Relaxed structures from a DFT study of CCHC adsorbed on Ru(0001) precovered with 9.8 O per nm²

They can include metastable forms and reference structures, such as a clean host or a free molecule. Learned potentials proposed many of the starting structures, and made any amorphous part.

A slab (C3HO10Ru64), relaxed in rev-vdW-DF2 with the first 32 atoms held:
78
Lattice="10.8425 0 0 -5.4212 9.3898 0 0 0 22.5" pbc="T T F"
Ru 0 1.565 6
Ru 2.711 1.565 6
Ru 5.421 1.565 6
Ru 8.132 1.565 6
Ru -1.355 3.912 6
Ru 1.355 3.912 6
Ru 4.066 3.912 6
Ru 6.777 3.912 6
Ru -2.711 6.26 6
Ru 0 6.26 6
Ru 2.711 6.26 6
Ru 5.421 6.26 6
Ru -4.066 8.607 6
Ru -1.355 8.607 6
Ru 1.355 8.607 6
Ru 4.066 8.607 6
Ru 1.355 0.783 8.138
Ru 4.066 0.783 8.138
Ru 6.777 0.783 8.138
Ru 9.487 0.783 8.138
Ru 0 3.13 8.138
Ru 2.711 3.13 8.138
Ru 5.421 3.13 8.138
Ru 8.132 3.13 8.138
Ru -1.355 5.477 8.138
Ru 1.355 5.477 8.138
Ru 4.066 5.477 8.138
Ru 6.777 5.477 8.138
Ru -2.711 7.825 8.138
Ru 0 7.825 8.138
Ru 2.711 7.825 8.138
Ru 5.421 7.825 8.138
Ru 4.037 3.897 10.236
Ru 6.783 3.904 10.239
Ru 2.693 6.213 10.25
Ru -2.7 6.258 10.239
Ru -4.067 8.64 10.236
Ru 1.31 8.634 10.226
Ru 4.097 8.646 10.25
Ru -0.003 1.547 10.29
Ru 2.681 1.582 10.276
Ru 5.422 1.576 10.289
Ru 8.157 1.57 10.251
Ru -1.371 3.921 10.335
Ru 1.369 3.924 10.29
Ru 0.008 6.236 10.251
Ru 5.414 6.264 10.326
Ru -1.365 8.601 10.289
Ru 2.676 7.845 12.255
Ru 4.15 0.734 12.446
Ru 6.677 0.748 12.428
Ru 8.126 3.111 12.425
Ru -0.037 3.151 12.444
Ru 5.403 3.174 12.399
Ru -1.342 5.492 12.425
Ru 4.082 5.518 12.439
Ru 6.789 5.47 12.388
Ru -2.758 7.819 12.399
Ru 5.394 7.79 12.439
Ru -0.02 7.928 12.428
Ru 1.371 0.773 12.507
Ru 2.727 3.122 12.507
Ru 9.455 0.765 12.573
Ru 1.354 5.514 12.573
O 6.778 3.92 13.646
O -2.716 6.255 13.646
O 2.824 1.5 13.685
O -0.018 1.627 13.719
O 8.005 1.563 13.692
O 1.293 3.897 13.719
O 4.124 3.948 13.69
O -0.062 6.37 13.692
C 2.821 6.418 13.698
C 3.984 8.433 13.698
O -4.068 8.539 13.69
O 0.013 9.382 13.828
C 2.975 7.672 14.389
H 2.272 8.078 15.124

A slab (C3HO10Ru64), relaxed in rev-vdW-DF2 with the first 32 atoms held:
78
Lattice="10.8425 0 0 -5.4212 9.3898 0 0 0 22.5" pbc="T T F"
Ru 0 1.565 6
Ru 2.711 1.565 6
Ru 5.421 1.565 6
Ru 8.132 1.565 6
Ru -1.355 3.912 6
Ru 1.355 3.912 6
Ru 4.066 3.912 6
Ru 6.777 3.912 6
Ru -2.711 6.26 6
Ru 0 6.26 6
Ru 2.711 6.26 6
Ru 5.421 6.26 6
Ru -4.066 8.607 6
Ru -1.355 8.607 6
Ru 1.355 8.607 6
Ru 4.066 8.607 6
Ru 1.355 0.783 8.138
Ru 4.066 0.783 8.138
Ru 6.777 0.783 8.138
Ru 9.487 0.783 8.138
Ru 0 3.13 8.138
Ru 2.711 3.13 8.138
Ru 5.421 3.13 8.138
Ru 8.132 3.13 8.138
Ru -1.355 5.477 8.138
Ru 1.355 5.477 8.138
Ru 4.066 5.477 8.138
Ru 6.777 5.477 8.138
Ru -2.711 7.825 8.138
Ru 0 7.825 8.138
Ru 2.711 7.825 8.138
Ru 5.421 7.825 8.138
Ru 4.077 8.564 10.248
Ru 0.042 1.596 10.256
Ru 2.707 1.582 10.261
Ru 5.418 1.577 10.302
Ru 8.091 1.598 10.251
Ru -1.384 3.906 10.269
Ru 1.37 3.909 10.259
Ru 4.047 3.911 10.267
Ru 6.791 3.903 10.269
Ru -2.719 6.262 10.323
Ru -0.008 6.272 10.261
Ru 2.713 6.261 10.303
Ru 5.413 6.278 10.271
Ru -4.094 8.599 10.27
Ru -1.346 8.603 10.26
Ru 1.34 8.605 10.256
Ru 9.541 0.816 12.265
Ru 1.352 0.798 12.425
Ru 4.083 0.792 12.43
Ru 0.015 3.12 12.424
Ru 5.442 3.11 12.437
Ru -1.384 5.475 12.438
Ru 1.376 5.485 12.429
Ru 4.056 5.506 12.439
Ru 6.801 5.488 12.444
Ru -2.727 7.804 12.435
Ru 6.752 0.761 12.456
Ru 2.713 3.135 12.466
Ru 8.127 3.087 12.547
Ru -0.02 7.818 12.465
Ru 2.68 7.819 12.454
Ru 5.379 7.849 12.547
C 8.173 1.394 13.685
O 2.72 1.565 13.667
O -1.322 3.912 13.692
O 1.359 3.92 13.672
O 4.082 3.921 13.652
O 6.764 3.929 13.708
O -0.003 6.238 13.659
O 5.432 6.24 13.7
O -4.049 8.632 13.693
O -1.376 8.613 13.665
O 1.318 8.585 13.703
C 3.938 8.733 13.687
C 9.165 0.599 14.375
H 9.83 0.985 15.154

A slab (C3HO10Ru64), relaxed in rev-vdW-DF2 with the first 32 atoms held:
78
Lattice="10.8425 0 0 -5.4212 9.3898 0 0 0 22.5" pbc="T T F"
Ru 0 1.565 6
Ru 2.711 1.565 6
Ru 5.421 1.565 6
Ru 8.132 1.565 6
Ru -1.355 3.912 6
Ru 1.355 3.912 6
Ru 4.066 3.912 6
Ru 6.777 3.912 6
Ru -2.711 6.26 6
Ru 0 6.26 6
Ru 2.711 6.26 6
Ru 5.421 6.26 6
Ru -4.066 8.607 6
Ru -1.355 8.607 6
Ru 1.355 8.607 6
Ru 4.066 8.607 6
Ru 1.355 0.783 8.138
Ru 4.066 0.783 8.138
Ru 6.777 0.783 8.138
Ru 9.487 0.783 8.138
Ru 0 3.13 8.138
Ru 2.711 3.13 8.138
Ru 5.421 3.13 8.138
Ru 8.132 3.13 8.138
Ru -1.355 5.477 8.138
Ru 1.355 5.477 8.138
Ru 4.066 5.477 8.138
Ru 6.777 5.477 8.138
Ru -2.711 7.825 8.138
Ru 0 7.825 8.138
Ru 2.711 7.825 8.138
Ru 5.421 7.825 8.138
Ru 2.694 6.212 10.243
Ru 1.307 8.634 10.218
Ru 0.001 1.547 10.291
Ru 2.688 1.579 10.263
Ru 5.419 1.564 10.267
Ru 8.16 1.567 10.252
Ru -1.373 3.922 10.332
Ru 1.363 3.926 10.262
Ru 4.028 3.912 10.276
Ru 6.781 3.914 10.255
Ru -2.702 6.243 10.26
Ru 0.009 6.236 10.251
Ru 5.422 6.264 10.271
Ru -4.072 8.637 10.255
Ru -1.362 8.607 10.287
Ru 4.108 8.647 10.269
Ru 5.39 3.155 12.347
Ru 2.66 7.845 12.256
Ru 6.684 0.738 12.414
Ru 4.163 0.757 12.427
Ru -0.024 3.14 12.441
Ru 2.76 3.142 12.434
Ru 8.121 3.109 12.437
Ru -1.339 5.484 12.426
Ru 4.084 5.469 12.433
Ru -2.72 7.826 12.423
Ru -0.018 7.928 12.417
Ru 1.383 0.769 12.511
Ru 6.803 5.435 12.475
Ru 1.38 5.487 12.538
Ru 5.427 7.814 12.52
Ru 9.46 0.756 12.57
O -0.013 1.627 13.718
O 2.857 1.579 13.66
O 8.018 1.561 13.679
O 6.7 3.817 13.664
O 1.36 3.875 13.693
O 5.438 6.18 13.699
O -2.649 6.252 13.676
O -0.03 6.345 13.664
C 2.813 6.378 13.667
C 3.947 8.453 13.696
O -3.991 8.594 13.727
O 0.016 9.385 13.819
C 2.972 7.631 14.371
H 2.271 8.004 15.124

A slab (C3HO10Ru64), relaxed in rev-vdW-DF2 with the first 32 atoms held:
78
Lattice="10.8425 0 0 -5.4212 9.3898 0 0 0 22.5" pbc="T T F"
Ru 0 1.565 6
Ru 2.711 1.565 6
Ru 5.421 1.565 6
Ru 8.132 1.565 6
Ru -1.355 3.912 6
Ru 1.355 3.912 6
Ru 4.066 3.912 6
Ru 6.777 3.912 6
Ru -2.711 6.26 6
Ru 0 6.26 6
Ru 2.711 6.26 6
Ru 5.421 6.26 6
Ru -4.066 8.607 6
Ru -1.355 8.607 6
Ru 1.355 8.607 6
Ru 4.066 8.607 6
Ru 1.355 0.783 8.138
Ru 4.066 0.783 8.138
Ru 6.777 0.783 8.138
Ru 9.487 0.783 8.138
Ru 0 3.13 8.138
Ru 2.711 3.13 8.138
Ru 5.421 3.13 8.138
Ru 8.132 3.13 8.138
Ru -1.355 5.477 8.138
Ru 1.355 5.477 8.138
Ru 4.066 5.477 8.138
Ru 6.777 5.477 8.138
Ru -2.711 7.825 8.138
Ru 0 7.825 8.138
Ru 2.711 7.825 8.138
Ru 5.421 7.825 8.138
Ru -0.04 1.588 10.232
Ru 2.743 1.592 10.238
Ru 5.422 1.593 10.221
Ru 1.373 3.934 10.249
Ru 6.754 3.929 10.246
Ru -2.744 6.242 10.233
Ru 8.121 1.563 10.288
Ru -1.361 3.923 10.281
Ru 4.06 3.901 10.338
Ru 0.02 6.244 10.255
Ru 2.683 6.27 10.287
Ru 5.441 6.265 10.278
Ru -4.079 8.559 10.253
Ru -1.368 8.617 10.327
Ru 1.371 8.604 10.255
Ru 4.068 8.575 10.283
Ru 1.326 0.806 12.255
Ru 4.043 0.774 12.417
Ru 6.74 0.767 12.399
Ru 9.472 0.895 12.421
Ru -0.105 3.091 12.42
Ru 5.423 3.129 12.428
Ru 8.207 3.085 12.447
Ru -1.37 5.518 12.391
Ru 4.072 5.456 12.44
Ru -0.014 7.835 12.409
Ru -2.695 7.869 12.438
Ru 2.7 3.113 12.513
Ru 1.343 5.444 12.485
Ru 6.77 5.451 12.492
Ru 2.707 7.861 12.504
Ru 5.45 7.863 12.601
C 2.658 1.445 13.694
O 5.411 1.557 13.658
O 1.265 3.842 13.679
O 6.827 3.831 13.669
O 2.734 6.213 13.676
O 5.393 6.187 13.729
O -2.668 6.274 13.667
O -0.054 6.268 13.659
O 1.296 8.654 13.686
C -3.924 8.791 13.713
O 4.039 8.764 13.701
O -1.347 2.349 13.827
C 1.66 0.666 14.386
H 0.961 1.071 15.127
